Relaxed structures from a DFT study of an O vacancy near the interface of amorphous ZrO2 on amorphous Al2O3

They can include metastable forms and reference structures, such as a clean host or a free molecule. Learned potentials proposed many of the starting structures, and made any amorphous part.

A periodic cell (Al52O157Zr40, charge +1, net moment 1 μB), relaxed in r2SCAN:
249
Lattice="11 0 0 0 11 0 0 0 23.5601" pbc="T T T"
Al 3.27 7.133 0.05
O 0.709 4.502 0.165
Zr 0.024 6.547 0.154
Zr 4.621 2.289 0.432
Zr 1.101 9.457 0.364
O 9.608 3.086 0.527
O 3.713 5.41 0.535
O 2.303 0.145 0.577
O 7.056 7.225 0.552
Zr 8.115 1.795 0.819
Zr 4.464 9.995 0.999
O 10.089 8.267 1.065
Zr 8.032 8.895 1.071
O 1.671 7.533 1.248
O 4.363 7.793 1.377
O 8.568 10.935 1.448
O 7.448 4.971 1.601
O 0.856 1.946 1.669
O 6.291 9.804 1.742
Zr 5.37 5.821 1.83
O 4.319 1.121 2.009
O 5.001 3.709 2.015
O 10.265 5.843 2.132
Zr 10.973 3.794 2.191
O 0.821 9.742 2.413
O 6.946 1.638 2.601
O 3.379 9.912 2.705
Zr 2.084 0.607 2.768
Zr 10.65 7.998 3.065
O 8.485 8.927 3.126
Zr 2.948 7.979 3.18
O 3.913 6.176 3.32
O 1.486 4.147 3.377
Zr 8.243 5.309 3.431
O 6.619 6.676 3.382
Zr 7.377 10.783 3.395
Zr 5.151 2.426 3.601
O 9.426 3.546 3.551
O 1.289 6.994 3.893
O 3.244 1.662 4.134
O 9.005 0.659 4.291
O 6.89 3.911 4.258
O 9.381 6.924 4.394
O 0.971 0.723 4.483
O 6.088 9.576 4.486
Zr 2.663 5.148 4.579
O 4.313 3.942 4.724
Zr 7.457 7.939 4.883
O 10.945 8.919 4.959
Zr 8.321 2.47 5.052
O 3.424 8.401 5.092
O 6.422 1.468 5.165
Zr 10.415 10.78 5.542
O 7.497 5.959 5.715
O 8.557 9.511 5.731
Zr 2.361 1.342 5.994
Zr 5.762 4.784 6.001
Zr 10.842 7.128 6.1
Zr 4.756 9.398 6.146
O 4.147 0.372 6.247
O 1.546 5.83 6.19
O 10.077 1.979 6.282
O 10.135 5.145 6.274
O 4.112 5.959 6.441
O 6.478 8.283 6.671
O 7.729 3.416 6.757
O 1.33 10.817 6.784
O 4.846 3.253 7.182
Zr 0.677 4.141 7.246
Zr 5.747 1.403 7.394
Zr 8.455 5.227 7.55
O 1.083 8.069 7.457
O 7.779 0.78 7.561
Zr 7.798 9.667 7.598
O 9.941 10.476 7.611
O 1.706 2.413 7.729
Zr 2.835 6.897 7.748
O 9.38 7.286 7.67
O 5.809 10.355 7.924
O 6.386 5.287 7.976
O 3.736 8.734 7.971
Zr 9.518 1.616 8.229
O 10.005 3.736 8.443
Zr 0.754 9.861 8.483
O 1.476 5.452 8.579
O 3.936 0.985 8.815
Zr 5.077 4.185 9.044
O 6.157 2.382 9.215
O 4.083 6.039 9.427
O 0.085 0.839 9.465
O 8.406 9.281 9.501
Zr 4.314 10.046 9.54
O 8.576 5.575 9.583
Zr 2.261 1.777 9.754
O 3.185 3.646 9.773
O 2.196 10.415 9.847
Zr 9.473 7.431 9.929
O 8.928 2.155 10.116
O 5.804 8.496 10.143
O 0.054 8.727 10.061
O 2.288 7.416 10.247
Zr 2.098 5.348 10.525
O 0.806 3.712 10.633
Zr 9.599 4.047 10.634
O 5.842 10.953 10.668
Zr 5.667 1.882 11.135
O 5.601 4.039 11.076
O 10.664 6.067 11.095
Zr 4.513 7.263 11.072
Zr 7.296 9.619 11.201
Zr 10.212 0.851 11.448
O 3.725 1.582 11.401
O 3.698 9.104 11.455
O 8.468 7.849 11.61
Zr 1.581 8.953 11.586
O 1.314 1.44 11.737
O 8.231 0.347 11.932
O 8.255 4.454 12.15
O 3.262 5.934 12.199
O 6.192 6.561 12.205
O 10.187 2.715 12.265
Al 6.534 4.825 12.292
O 10.969 10.119 12.291
Al 0.899 3.164 12.36
Al 2.769 1.221 12.889
Al 10.791 6.281 12.877
O 6.5 2.13 12.956
O 1.152 7.459 13.015
Al 7.568 7.348 13.135
O 0.714 4.783 13.187
O 6.976 9.104 13.17
O 2.135 10.478 13.393
Al 8.138 1.347 13.525
O 2.246 2.894 13.529
O 9.128 6.311 13.688
O 4.284 0.645 13.79
Al 2.78 6.598 13.813
O 9.838 0.748 13.854
O 6.635 4.635 14.055
O 3.572 8.199 14.141
Al 0.339 10.686 14.066
Al 8.421 4.562 14.159
Al 5.643 1.538 14.419
Al 3.607 10.024 14.423
O 8.665 2.83 14.463
O 7.049 0.471 14.723
O 4.402 5.878 14.659
Al 1.546 4.083 14.834
Al 6.872 9.702 14.844
O 6.795 7.323 14.91
O 0.867 1.204 15.081
Al 10.237 2.127 15.099
O 1.965 5.829 15.242
Al 4.928 7.547 15.189
Al 5.414 4.627 15.315
O 5.201 9.5 15.439
O 10.83 9.642 15.393
O 10.845 3.841 15.477
O 5.229 2.827 15.568
O 8.239 9.183 15.835
O 3.085 10.812 15.939
O 8.437 5.21 15.975
Al 8.211 7.318 16.1
Al 2.2 1.341 16.225
O 2.404 3.195 16.165
O 9.986 7.082 16.386
O 9.643 1.226 16.507
Al 9.329 10.425 16.55
Al 10.251 5.191 16.608
Al 0.064 8.458 16.682
O 4.324 7.363 16.851
Al 2.273 6.252 16.987
O 5.856 4.894 17.068
Al 4.35 10.315 17.176
Al 5.506 2.421 17.34
O 1.632 7.919 17.331
O 5.3 0.747 17.45
O 7.251 2.855 17.539
Al 7.646 4.663 17.512
O 0.727 5.497 17.532
O 7.354 7.165 17.679
Al 8.513 1.661 17.757
O 10.354 9.695 17.817
O 8.029 10.98 17.82
O 2.475 1.549 17.935
Al 2.525 3.391 17.962
Al 5.611 7.634 18.004
O 9.584 4.379 18.116
O 3.193 5.179 18.078
O 5.537 9.357 18.198
O 2.971 10.078 18.382
O 4.4 3.166 18.599
Al 4.903 4.986 18.64
Al 2.131 8.66 18.866
Al 6.887 10.242 18.899
O 1.153 3.542 19.137
Al 0.143 5.044 19.21
O 9.116 2.064 19.336
O 7.605 5.117 19.256
Al 2.667 0.507 19.442
O 5.311 6.593 19.368
Al 10.681 10.377 19.423
Al 7.991 6.958 19.465
O 0.839 0.636 19.74
O 9.719 6.866 19.669
O 7.634 8.842 19.712
Al 8.804 3.844 19.786
O 0.683 8.991 19.844
O 1.114 6.246 20.149
O 3.05 7.917 20.147
O 6.681 0.426 20.282
Al 0.976 2.306 20.391
O 2.729 1.995 20.48
O 5.335 4.44 20.46
Al 3.961 3.21 20.568
Al 0.001 7.557 20.597
O 9.433 10.783 20.578
Al 8.242 1.282 20.725
O 10.249 4.245 20.748
O 3.739 10.635 20.751
Al 2.68 6.308 20.98
O 7.829 3.052 21.079
Al 5.694 6.088 21.186
O 7.251 6.952 21.203
O 2.964 4.525 21.328
Al 5.253 0.302 21.448
Al 7.218 8.695 21.418
Al 3.944 8.884 21.371
O 5.049 2.232 21.595
O 5.637 9.371 21.742
Al 6.356 3.474 21.844
O 4.298 6.959 21.938
O 0.419 2.403 22.102
O 0.048 8.074 22.309
Al 9.497 10.618 22.326
O 8.426 0.998 22.502
Al 10.321 3.843 22.555
O 6.334 5.077 22.625
O 1.92 6.341 22.634
O 8.378 9.278 22.614
O 9.39 5.494 22.956
O 3.067 8.932 23.019
Al 2.462 4.546 23.093
O 0.021 10.956 23.102
O 5.084 0.389 23.233
O 2.736 2.778 23.433
Al 1.251 1.534 23.492
O 6.568 2.72 23.512
Al 7.724 5.698 23.521

A periodic cell (Al52O157Zr40), relaxed in r2SCAN:
249
Lattice="11 0 0 0 11 0 0 0 23.5601" pbc="T T T"
Al 3.27 7.122 0.09
O 0.694 4.496 0.15
Zr 0.006 6.547 0.167
Zr 4.608 2.224 0.43
Zr 1.093 9.457 0.383
O 9.588 3.082 0.512
O 7.059 7.238 0.51
O 2.294 0.14 0.574
O 3.705 5.395 0.562
Zr 8.109 1.772 0.82
O 10.067 8.267 1.049
Zr 8.012 8.902 1.07
Zr 4.458 9.967 1.066
O 1.634 7.544 1.293
O 4.356 7.75 1.436
O 8.582 10.921 1.412
O 7.422 4.971 1.597
O 0.828 1.933 1.652
O 6.291 9.803 1.774
Zr 5.341 5.772 1.882
O 4.324 1.038 2.008
O 4.98 3.647 2.012
O 10.217 5.839 2.118
Zr 10.965 3.786 2.163
O 0.713 9.825 2.382
O 6.943 1.598 2.579
O 3.287 9.841 2.727
Zr 2.057 0.596 2.763
Zr 10.634 8.059 3.054
O 8.49 8.934 3.12
O 1.539 4.208 3.217
Zr 2.973 7.887 3.281
Zr 8.272 5.337 3.407
O 3.948 6.097 3.395
O 6.646 6.704 3.37
Zr 7.417 10.776 3.468
Zr 5.178 2.369 3.594
O 9.455 3.576 3.551
O 1.232 7.055 3.941
O 3.239 1.675 4.086
O 9.079 0.732 4.189
O 6.922 3.916 4.218
O 9.386 6.954 4.391
O 0.965 0.78 4.469
O 6.036 9.557 4.46
Zr 2.663 4.93 4.638
O 4.398 3.857 4.753
Zr 7.452 7.944 4.878
Zr 8.351 2.493 5.024
O 10.896 8.966 4.963
O 6.503 1.412 5.127
O 3.434 8.361 5.183
Zr 10.414 10.839 5.524
O 8.455 9.684 5.636
O 7.522 5.974 5.698
Zr 2.343 1.467 5.961
Zr 5.831 4.749 5.997
Zr 10.909 7.127 6.04
Zr 4.77 9.469 6.149
O 1.601 5.837 6.157
O 4.165 0.452 6.258
O 10.036 1.968 6.276
O 10.186 5.159 6.272
O 4.172 5.911 6.457
O 7.696 3.454 6.711
O 6.499 8.315 6.665
O 1.306 10.902 6.778
O 4.864 3.268 7.215
Zr 0.755 4.145 7.219
Zr 5.759 1.432 7.437
O 1.118 8.081 7.414
Zr 8.505 5.247 7.537
O 7.788 0.812 7.639
O 9.39 7.318 7.632
Zr 7.816 9.703 7.575
O 9.938 10.453 7.581
Zr 2.899 6.909 7.672
O 1.649 2.376 7.842
O 5.822 10.369 7.921
O 6.438 5.306 7.982
O 3.756 8.762 7.974
Zr 9.554 1.624 8.253
O 9.99 3.728 8.426
Zr 0.782 9.873 8.43
O 1.557 5.486 8.55
O 3.997 1.018 8.868
Zr 5.104 4.238 9.043
O 6.191 2.433 9.232
O 4.107 6.086 9.431
O 0.052 0.789 9.494
O 8.405 9.291 9.49
Zr 4.327 10.065 9.547
O 8.613 5.6 9.57
Zr 2.267 1.791 9.762
O 3.217 3.662 9.787
O 2.21 10.438 9.822
Zr 9.491 7.462 9.905
O 0.076 8.736 10.034
O 8.941 2.166 10.134
O 5.801 8.515 10.162
O 2.303 7.435 10.309
Zr 2.121 5.361 10.5
O 0.821 3.726 10.629
Zr 9.611 4.062 10.615
O 5.861 10.975 10.674
Zr 5.648 1.909 11.122
O 5.602 4.066 11.083
O 10.679 6.083 11.088
Zr 4.496 7.294 11.093
Zr 7.306 9.63 11.192
O 3.723 1.597 11.438
Zr 10.208 0.863 11.454
O 3.701 9.148 11.469
O 8.483 7.862 11.6
Zr 1.581 8.973 11.574
O 1.31 1.45 11.746
O 8.237 0.35 11.94
O 8.259 4.472 12.143
O 3.269 5.925 12.206
O 6.196 6.584 12.211
O 10.192 2.736 12.27
Al 6.538 4.851 12.287
O 10.956 10.118 12.295
Al 0.901 3.183 12.359
Al 2.757 1.228 12.905
Al 10.797 6.295 12.867
O 6.489 2.122 12.952
O 1.155 7.473 13.027
Al 7.58 7.363 13.124
O 0.709 4.796 13.201
O 6.987 9.113 13.17
O 2.123 10.481 13.399
Al 8.128 1.348 13.522
O 2.236 2.902 13.541
O 9.131 6.325 13.687
O 4.262 0.649 13.823
Al 2.765 6.598 13.808
O 9.83 0.752 13.862
O 6.637 4.642 14.049
Al 8.424 4.566 14.14
O 3.571 8.196 14.138
Al 0.329 10.683 14.062
Al 5.636 1.537 14.417
Al 3.592 10.02 14.425
O 8.659 2.834 14.461
O 7.044 0.472 14.726
O 4.397 5.878 14.666
Al 1.54 4.081 14.839
Al 6.868 9.701 14.843
O 6.792 7.329 14.908
O 0.861 1.2 15.085
Al 10.231 2.126 15.095
Al 4.925 7.546 15.188
Al 5.416 4.63 15.307
O 1.962 5.826 15.251
O 5.196 9.5 15.439
O 10.823 9.641 15.396
O 10.841 3.838 15.484
O 5.226 2.836 15.557
O 8.235 9.181 15.836
O 8.432 5.213 15.968
O 3.056 10.779 15.951
Al 8.207 7.312 16.093
Al 2.192 1.324 16.229
O 2.394 3.183 16.172
O 9.983 7.081 16.389
O 9.635 1.224 16.505
Al 9.327 10.422 16.544
Al 10.242 5.186 16.608
Al 0.061 8.455 16.684
O 4.326 7.372 16.853
Al 2.256 6.242 16.994
O 5.85 4.89 17.066
Al 4.348 10.299 17.17
Al 5.492 2.42 17.326
O 1.628 7.913 17.339
O 5.274 0.748 17.407
O 7.239 2.846 17.534
Al 7.64 4.654 17.503
O 0.71 5.496 17.543
O 7.355 7.157 17.678
Al 8.502 1.654 17.752
O 10.348 9.692 17.816
O 8.021 10.972 17.817
O 2.459 1.533 17.94
Al 2.516 3.377 17.967
Al 5.612 7.628 18.006
O 9.566 4.363 18.106
O 3.182 5.172 18.078
O 5.548 9.355 18.201
O 2.978 10.062 18.395
O 4.388 3.157 18.59
Al 4.892 4.977 18.638
Al 2.132 8.648 18.878
Al 6.905 10.216 18.91
O 1.139 3.537 19.138
Al 0.124 5.044 19.22
O 7.593 5.104 19.248
O 9.109 2.051 19.33
Al 2.66 0.493 19.449
O 5.302 6.584 19.366
Al 10.674 10.364 19.426
Al 7.997 6.938 19.459
O 0.832 0.621 19.746
O 9.73 6.829 19.657
O 7.662 8.821 19.71
Al 8.786 3.828 19.779
O 0.672 8.973 19.84
O 1.112 6.224 20.174
O 3.036 7.906 20.17
O 6.673 0.41 20.275
Al 0.964 2.297 20.389
O 2.718 1.988 20.475
O 5.316 4.426 20.455
Al 3.948 3.201 20.581
Al 10.997 7.539 20.602
O 9.424 10.773 20.574
Al 8.232 1.269 20.718
O 10.226 4.233 20.742
O 3.715 10.62 20.77
Al 2.675 6.298 21.013
O 7.802 3.034 21.059
Al 5.691 6.07 21.185
O 7.251 6.931 21.186
Al 5.246 0.268 21.449
O 2.955 4.513 21.352
Al 7.224 8.669 21.415
Al 3.937 8.866 21.394
O 5.034 2.207 21.598
O 5.639 9.347 21.695
Al 6.343 3.449 21.853
O 4.298 6.939 21.951
O 0.41 2.401 22.095
O 0.038 8.058 22.305
Al 9.489 10.612 22.327
O 8.422 0.996 22.489
Al 10.307 3.842 22.551
O 6.337 5.056 22.608
O 8.37 9.275 22.604
O 1.923 6.343 22.668
O 9.377 5.491 22.95
Al 2.457 4.532 23.118
O 3.086 8.91 23.056
O 0.029 10.947 23.071
O 5.07 0.328 23.233
O 2.731 2.76 23.441
Al 1.235 1.518 23.483
O 6.547 2.688 23.511
Al 7.709 5.696 23.522

A periodic cell (Al52O157Zr40, charge +1, net moment 1 μB), relaxed in r2SCAN:
249
Lattice="11 0 0 0 11 0 0 0 23.5601" pbc="T T T"
Al 3.329 7.092 0.04
O 0.751 4.468 0.138
Zr 0.072 6.511 0.136
Zr 1.166 9.428 0.32
Zr 4.648 2.222 0.401
O 2.365 0.131 0.524
O 9.648 3.072 0.507
O 3.75 5.368 0.535
O 7.152 7.233 0.5
Zr 8.158 1.806 0.799
Zr 4.552 9.951 0.983
O 10.135 8.199 1.084
Zr 8.121 8.854 1.105
O 1.702 7.536 1.224
O 4.443 7.711 1.373
O 7.507 4.939 1.54
O 8.62 10.942 1.452
O 0.884 1.888 1.634
Zr 5.407 5.729 1.84
O 6.356 9.754 1.766
O 4.462 1.037 1.975
O 5.054 3.65 1.979
O 10.329 5.779 2.104
Zr 0.05 3.746 2.182
O 0.814 9.785 2.333
O 7.089 1.692 2.648
O 3.395 9.84 2.631
Zr 2.098 0.518 2.691
Zr 10.843 7.914 3.042
Zr 3.145 7.872 3.182
O 8.563 8.98 3.181
O 1.59 4.139 3.282
Zr 8.342 5.303 3.337
O 6.755 6.686 3.32
Zr 7.483 10.804 3.349
O 4.061 6.061 3.389
Zr 5.215 2.4 3.584
O 9.508 3.515 3.567
O 1.495 6.909 3.744
O 3.306 1.563 4.034
O 6.99 3.976 4.25
O 9.465 6.892 4.321
O 1.009 0.69 4.453
O 8.982 0.562 4.578
O 6.283 9.681 4.576
O 4.389 3.883 4.699
Zr 2.643 5.074 4.678
Zr 7.498 7.937 4.862
O 0.167 8.895 4.865
Zr 8.355 2.523 5.114
O 3.611 8.406 5.061
O 6.422 1.579 5.199
Zr 10.576 10.678 5.547
O 7.429 6.067 5.808
Zr 2.445 1.409 5.858
O 1.951 3.391 5.963
Zr 5.772 4.765 5.985
O 8.94 9.015 5.962
O 1.359 5.993 6.127
O 4.214 0.415 6.247
Zr 10.553 7.283 6.216
Zr 4.816 9.437 6.222
O 9.957 5.263 6.333
O 10.148 2.305 6.359
O 3.978 5.881 6.432
O 6.531 8.386 6.702
O 7.606 3.485 6.766
O 1.326 0.027 6.871
Zr 0.486 4.2 7.114
O 4.816 3.247 7.182
Zr 5.797 1.451 7.361
O 7.851 0.836 7.468
O 0.97 8.182 7.455
Zr 7.871 9.715 7.631
O 9.971 10.559 7.615
Zr 8.322 5.276 7.692
Zr 2.696 6.902 7.674
O 9.297 7.253 7.9
O 3.687 8.762 7.949
O 6.271 5.325 8.005
O 5.84 10.432 7.998
Zr 9.583 1.688 8.25
O 9.879 3.852 8.516
O 1.373 5.462 8.524
Zr 0.76 9.915 8.543
O 3.783 0.998 8.827
Zr 4.971 4.173 9.03
O 6.103 2.382 9.238
O 3.974 6.039 9.405
O 0.111 0.885 9.509
O 8.348 9.363 9.536
Zr 4.268 10.059 9.549
O 3.07 3.642 9.664
O 8.428 5.603 9.73
Zr 2.196 1.763 9.876
O 2.165 10.41 9.946
Zr 9.417 7.451 10.021
O 8.923 2.142 10.123
O 5.753 8.515 10.144
O 10.983 8.793 10.082
O 2.183 7.438 10.221
Zr 2.026 5.375 10.459
O 0.759 3.742 10.696
Zr 9.543 4.068 10.674
O 5.713 10.974 10.75
Zr 4.462 7.244 11.049
O 5.512 4.069 11.083
O 10.607 6.091 11.136
Zr 5.618 1.921 11.168
Zr 7.201 9.654 11.233
Zr 10.154 0.858 11.493
O 3.664 1.685 11.467
O 3.656 9.062 11.468
Zr 1.535 8.949 11.612
O 8.393 7.916 11.665
O 1.248 1.453 11.825
O 8.16 0.376 11.957
O 8.189 4.44 12.189
O 3.18 5.954 12.18
O 6.133 6.576 12.21
O 10.124 2.727 12.292
Al 6.47 4.84 12.3
O 10.924 10.12 12.318
Al 0.835 3.2 12.414
Al 10.737 6.297 12.928
Al 2.716 1.254 12.953
O 6.45 2.15 12.989
O 1.099 7.467 13.055
Al 7.489 7.372 13.162
O 6.872 9.127 13.196
O 0.613 4.792 13.26
O 2.101 10.476 13.401
Al 8.09 1.365 13.555
O 2.201 2.937 13.563
O 9.057 6.335 13.703
O 4.231 0.661 13.828
Al 2.736 6.6 13.819
O 9.799 0.755 13.861
O 6.583 4.653 14.067
Al 0.309 10.687 14.075
Al 8.366 4.566 14.164
O 3.525 8.201 14.169
Al 3.558 10.021 14.438
Al 5.596 1.545 14.452
O 8.628 2.838 14.495
O 7.008 0.483 14.748
O 4.358 5.884 14.664
Al 1.509 4.086 14.874
O 6.748 7.324 14.928
Al 6.829 9.716 14.872
O 0.846 1.203 15.08
Al 10.207 2.127 15.116
Al 4.886 7.55 15.205
Al 5.372 4.64 15.329
O 1.937 5.826 15.262
O 10.805 9.638 15.401
O 10.822 3.817 15.526
O 5.16 9.504 15.468
O 5.191 2.848 15.58
O 8.216 9.172 15.822
O 8.412 5.214 15.979
O 3.032 10.784 15.958
Al 8.196 7.299 16.088
Al 2.172 1.324 16.242
O 2.38 3.182 16.186
O 9.977 7.072 16.378
O 9.622 1.202 16.508
Al 9.317 10.402 16.547
Al 10.23 5.181 16.622
Al 0.056 8.444 16.681
O 4.322 7.361 16.875
Al 2.247 6.237 17.003
O 5.843 4.894 17.078
Al 4.349 10.292 17.166
Al 5.486 2.416 17.337
O 1.626 7.909 17.331
O 5.266 0.747 17.389
O 7.232 2.839 17.546
Al 7.633 4.647 17.516
O 0.704 5.493 17.55
O 7.364 7.158 17.686
Al 8.489 1.636 17.755
O 10.339 9.671 17.819
O 8.016 10.951 17.817
O 2.465 1.53 17.948
Al 2.519 3.373 17.973
Al 5.622 7.625 18.013
O 9.562 4.354 18.11
O 3.183 5.171 18.087
O 5.557 9.352 18.213
O 2.988 10.053 18.389
O 4.387 3.154 18.602
Al 4.894 4.978 18.645
Al 2.145 8.638 18.865
Al 6.927 10.188 18.926
O 1.149 3.528 19.14
Al 0.132 5.035 19.225
O 9.121 2.035 19.323
O 7.605 5.101 19.261
Al 2.678 0.479 19.445
O 5.325 6.578 19.376
Al 10.69 10.351 19.418
Al 8.017 6.929 19.465
O 0.849 0.604 19.741
O 9.75 6.817 19.66
O 7.678 8.8 19.738
Al 8.804 3.815 19.774
O 0.692 8.965 19.834
O 3.062 7.891 20.146
O 1.13 6.215 20.165
O 6.704 0.399 20.273
Al 0.985 2.279 20.376
O 2.737 1.966 20.48
O 5.348 4.412 20.452
Al 3.972 3.18 20.561
Al 0.021 7.532 20.594
O 9.443 10.755 20.571
Al 8.262 1.258 20.719
O 10.247 4.216 20.735
O 3.76 10.603 20.75
Al 2.704 6.278 20.976
O 7.831 3.022 21.062
Al 5.725 6.057 21.175
O 7.294 6.909 21.216
O 2.984 4.496 21.32
Al 5.282 0.264 21.426
Al 3.982 8.848 21.358
Al 7.265 8.651 21.453
O 5.062 2.199 21.585
O 5.674 9.329 21.716
Al 6.365 3.447 21.834
O 4.331 6.923 21.927
O 0.438 2.381 22.082
O 0.084 8.054 22.301
Al 9.532 10.605 22.32
O 8.469 0.988 22.493
Al 10.355 3.824 22.539
O 6.354 5.048 22.614
O 1.967 6.317 22.635
O 8.42 9.27 22.637
O 9.437 5.477 22.926
O 3.141 8.894 23.02
Al 2.5 4.511 23.087
O 0.072 10.931 23.065
O 5.155 0.338 23.204
O 2.766 2.743 23.42
Al 1.281 1.502 23.453
O 6.589 2.686 23.497
Al 7.763 5.697 23.462

A periodic cell (Al52O157Zr40, charge +2), relaxed in r2SCAN:
249
Lattice="11 0 0 0 11 0 0 0 23.5601" pbc="T T T"
Al 3.333 7.089 0.032
Zr 0.075 6.504 0.138
O 0.755 4.465 0.156
Zr 1.173 9.42 0.287
Zr 4.656 2.21 0.386
O 2.369 0.135 0.515
O 9.649 3.077 0.515
O 3.747 5.368 0.542
O 7.136 7.235 0.501
Zr 8.163 1.811 0.798
Zr 4.564 9.952 0.979
O 10.121 8.178 1.085
Zr 8.12 8.851 1.098
O 1.697 7.539 1.229
O 4.442 7.707 1.373
O 7.51 4.952 1.53
O 8.612 10.942 1.454
O 0.88 1.894 1.623
Zr 5.411 5.73 1.822
O 6.359 9.744 1.774
O 4.542 1.024 1.965
O 5.058 3.653 1.977
O 10.336 5.767 2.115
Zr 0.048 3.742 2.194
O 0.801 9.784 2.31
O 3.389 9.842 2.619
Zr 2.063 0.494 2.66
O 7.136 1.72 2.69
Zr 10.846 7.92 3.033
Zr 3.145 7.873 3.164
O 8.564 8.989 3.181
Zr 8.345 5.309 3.318
O 6.75 6.687 3.322
Zr 7.488 10.803 3.338
O 1.533 4.087 3.406
O 4.052 6.051 3.392
Zr 5.224 2.404 3.565
O 9.49 3.518 3.566
O 1.499 6.909 3.743
O 3.304 1.542 3.975
O 6.97 3.994 4.261
O 9.451 6.909 4.312
O 0.989 0.7 4.425
O 8.973 0.574 4.598
O 6.285 9.689 4.58
O 4.35 3.859 4.711
Zr 2.65 5.098 4.683
Zr 7.486 7.94 4.846
O 0.16 8.922 4.852
O 3.615 8.403 5.049
Zr 8.322 2.531 5.096
O 6.399 1.605 5.221
Zr 10.573 10.709 5.548
Zr 2.462 1.413 5.78
O 7.394 6.077 5.826
Zr 5.736 4.771 5.986
O 8.944 9.022 5.964
O 1.326 6.005 6.118
O 4.204 0.408 6.247
O 1.956 3.34 6.154
Zr 10.518 7.348 6.206
Zr 4.811 9.427 6.215
O 9.914 5.313 6.304
O 10.183 2.31 6.385
O 3.949 5.878 6.436
O 6.527 8.381 6.697
O 7.668 3.482 6.791
O 1.333 0.09 6.859
Zr 0.414 4.275 7.073
O 4.838 3.24 7.181
Zr 5.774 1.428 7.368
O 0.956 8.226 7.438
O 7.82 0.812 7.453
Zr 7.864 9.691 7.636
O 9.969 10.588 7.635
Zr 8.287 5.303 7.68
Zr 2.655 6.916 7.685
O 9.267 7.29 7.895
O 3.673 8.754 7.946
O 6.247 5.314 8.011
O 5.83 10.408 8.009
Zr 9.511 1.697 8.221
O 9.953 3.847 8.517
O 1.326 5.47 8.515
Zr 0.779 9.968 8.537
O 3.809 0.989 8.861
Zr 4.959 4.151 9.032
O 6.117 2.374 9.247
O 0.207 1.03 9.424
O 3.953 6.007 9.421
O 8.346 9.372 9.543
O 3.014 3.592 9.55
Zr 4.278 10.023 9.554
O 8.449 5.603 9.71
Zr 2.266 1.74 9.98
Zr 9.427 7.466 10.016
O 2.174 10.418 9.97
O 8.935 2.146 10.115
O 5.763 8.499 10.14
O 10.972 8.847 10.057
O 2.138 7.44 10.159
Zr 2.008 5.398 10.446
O 0.785 3.747 10.718
Zr 9.558 4.077 10.676
O 5.693 10.952 10.783
O 5.471 4.053 11.094
O 10.619 6.1 11.13
Zr 4.49 7.213 11.054
Zr 5.649 1.901 11.177
Zr 7.209 9.652 11.242
Zr 10.164 0.876 11.491
O 3.672 1.687 11.513
O 3.652 9.015 11.452
Zr 1.529 8.941 11.603
O 8.396 7.906 11.657
O 8.16 0.392 11.942
O 1.254 1.45 11.863
O 8.182 4.424 12.164
O 3.155 5.966 12.163
O 6.141 6.558 12.203
O 10.133 2.736 12.284
Al 6.465 4.816 12.301
O 10.931 10.13 12.299
Al 0.842 3.217 12.435
Al 10.736 6.3 12.931
Al 2.711 1.257 13.011
O 6.449 2.149 12.999
O 1.094 7.474 13.048
Al 7.495 7.359 13.164
O 6.886 9.118 13.196
O 0.605 4.801 13.274
O 2.107 10.464 13.399
Al 8.094 1.364 13.557
O 2.211 2.957 13.575
O 9.054 6.322 13.689
O 9.813 0.761 13.834
Al 2.738 6.598 13.822
O 4.227 0.66 13.86
O 6.592 4.652 14.064
Al 0.315 10.681 14.069
Al 8.371 4.565 14.172
O 3.526 8.195 14.167
Al 5.6 1.537 14.477
O 8.639 2.837 14.486
Al 3.556 10.008 14.45
O 4.364 5.882 14.647
O 7.019 0.474 14.742
Al 1.516 4.088 14.895
O 6.753 7.317 14.925
Al 6.832 9.708 14.876
O 0.86 1.201 15.066
Al 10.216 2.126 15.114
Al 4.889 7.546 15.204
Al 5.379 4.644 15.328
O 1.945 5.827 15.267
O 10.803 9.637 15.392
O 10.828 3.812 15.533
O 5.161 9.496 15.463
O 5.196 2.86 15.576
O 8.218 9.166 15.826
O 8.417 5.211 15.978
O 3.015 10.761 15.966
Al 8.199 7.298 16.094
O 2.384 3.172 16.194
Al 2.173 1.312 16.254
O 9.982 7.07 16.37
O 9.623 1.196 16.496
Al 9.318 10.396 16.549
Al 10.235 5.182 16.626
Al 0.062 8.442 16.676
O 4.328 7.354 16.875
Al 2.254 6.238 17.011
O 5.847 4.894 17.079
Al 4.348 10.29 17.166
O 5.264 0.752 17.33
Al 5.489 2.421 17.332
O 1.631 7.91 17.331
O 7.237 2.837 17.541
Al 7.637 4.645 17.517
O 0.709 5.494 17.553
O 7.368 7.154 17.689
Al 8.493 1.634 17.752
O 10.348 9.669 17.815
O 8.023 10.948 17.819
O 2.467 1.524 17.957
Al 2.524 3.368 17.98
Al 5.627 7.626 18.015
O 9.565 4.356 18.112
O 3.188 5.168 18.095
O 5.565 9.356 18.209
O 2.995 10.051 18.398
O 4.392 3.148 18.605
Al 4.9 4.977 18.648
Al 2.147 8.637 18.866
Al 6.941 10.176 18.93
O 1.151 3.528 19.141
Al 0.134 5.034 19.227
O 9.122 2.035 19.321
O 7.605 5.096 19.264
O 5.335 6.58 19.381
Al 10.691 10.349 19.416
Al 2.676 0.475 19.454
Al 8.019 6.919 19.47
O 0.847 0.603 19.748
O 9.751 6.815 19.667
O 7.678 8.785 19.744
Al 8.807 3.813 19.775
O 0.695 8.965 19.837
O 3.064 7.884 20.145
O 1.129 6.213 20.17
O 6.707 0.396 20.268
Al 0.984 2.279 20.376
O 2.737 1.963 20.488
O 5.35 4.41 20.453
Al 3.973 3.177 20.561
Al 0.023 7.532 20.595
O 9.439 10.751 20.567
Al 8.263 1.258 20.717
O 10.248 4.215 20.738
O 3.76 10.599 20.754
Al 2.704 6.273 20.974
O 7.835 3.022 21.067
Al 5.723 6.054 21.176
O 7.302 6.895 21.236
O 2.987 4.494 21.323
Al 5.286 0.256 21.417
Al 3.984 8.844 21.353
Al 7.267 8.641 21.457
O 5.065 2.197 21.589
O 5.677 9.321 21.714
Al 6.366 3.447 21.832
O 4.33 6.92 21.93
O 0.438 2.386 22.083
O 0.098 8.059 22.307
Al 9.533 10.605 22.314
O 8.474 0.989 22.494
Al 10.355 3.823 22.54
O 6.339 5.044 22.624
O 1.967 6.312 22.638
O 8.424 9.267 22.638
O 9.44 5.479 22.928
O 3.142 8.891 23.018
Al 2.502 4.507 23.088
O 0.074 10.93 23.06
O 5.16 0.328 23.192
Al 1.285 1.508 23.442
O 2.769 2.742 23.425
Al 7.759 5.712 23.438
O 6.593 2.686 23.501
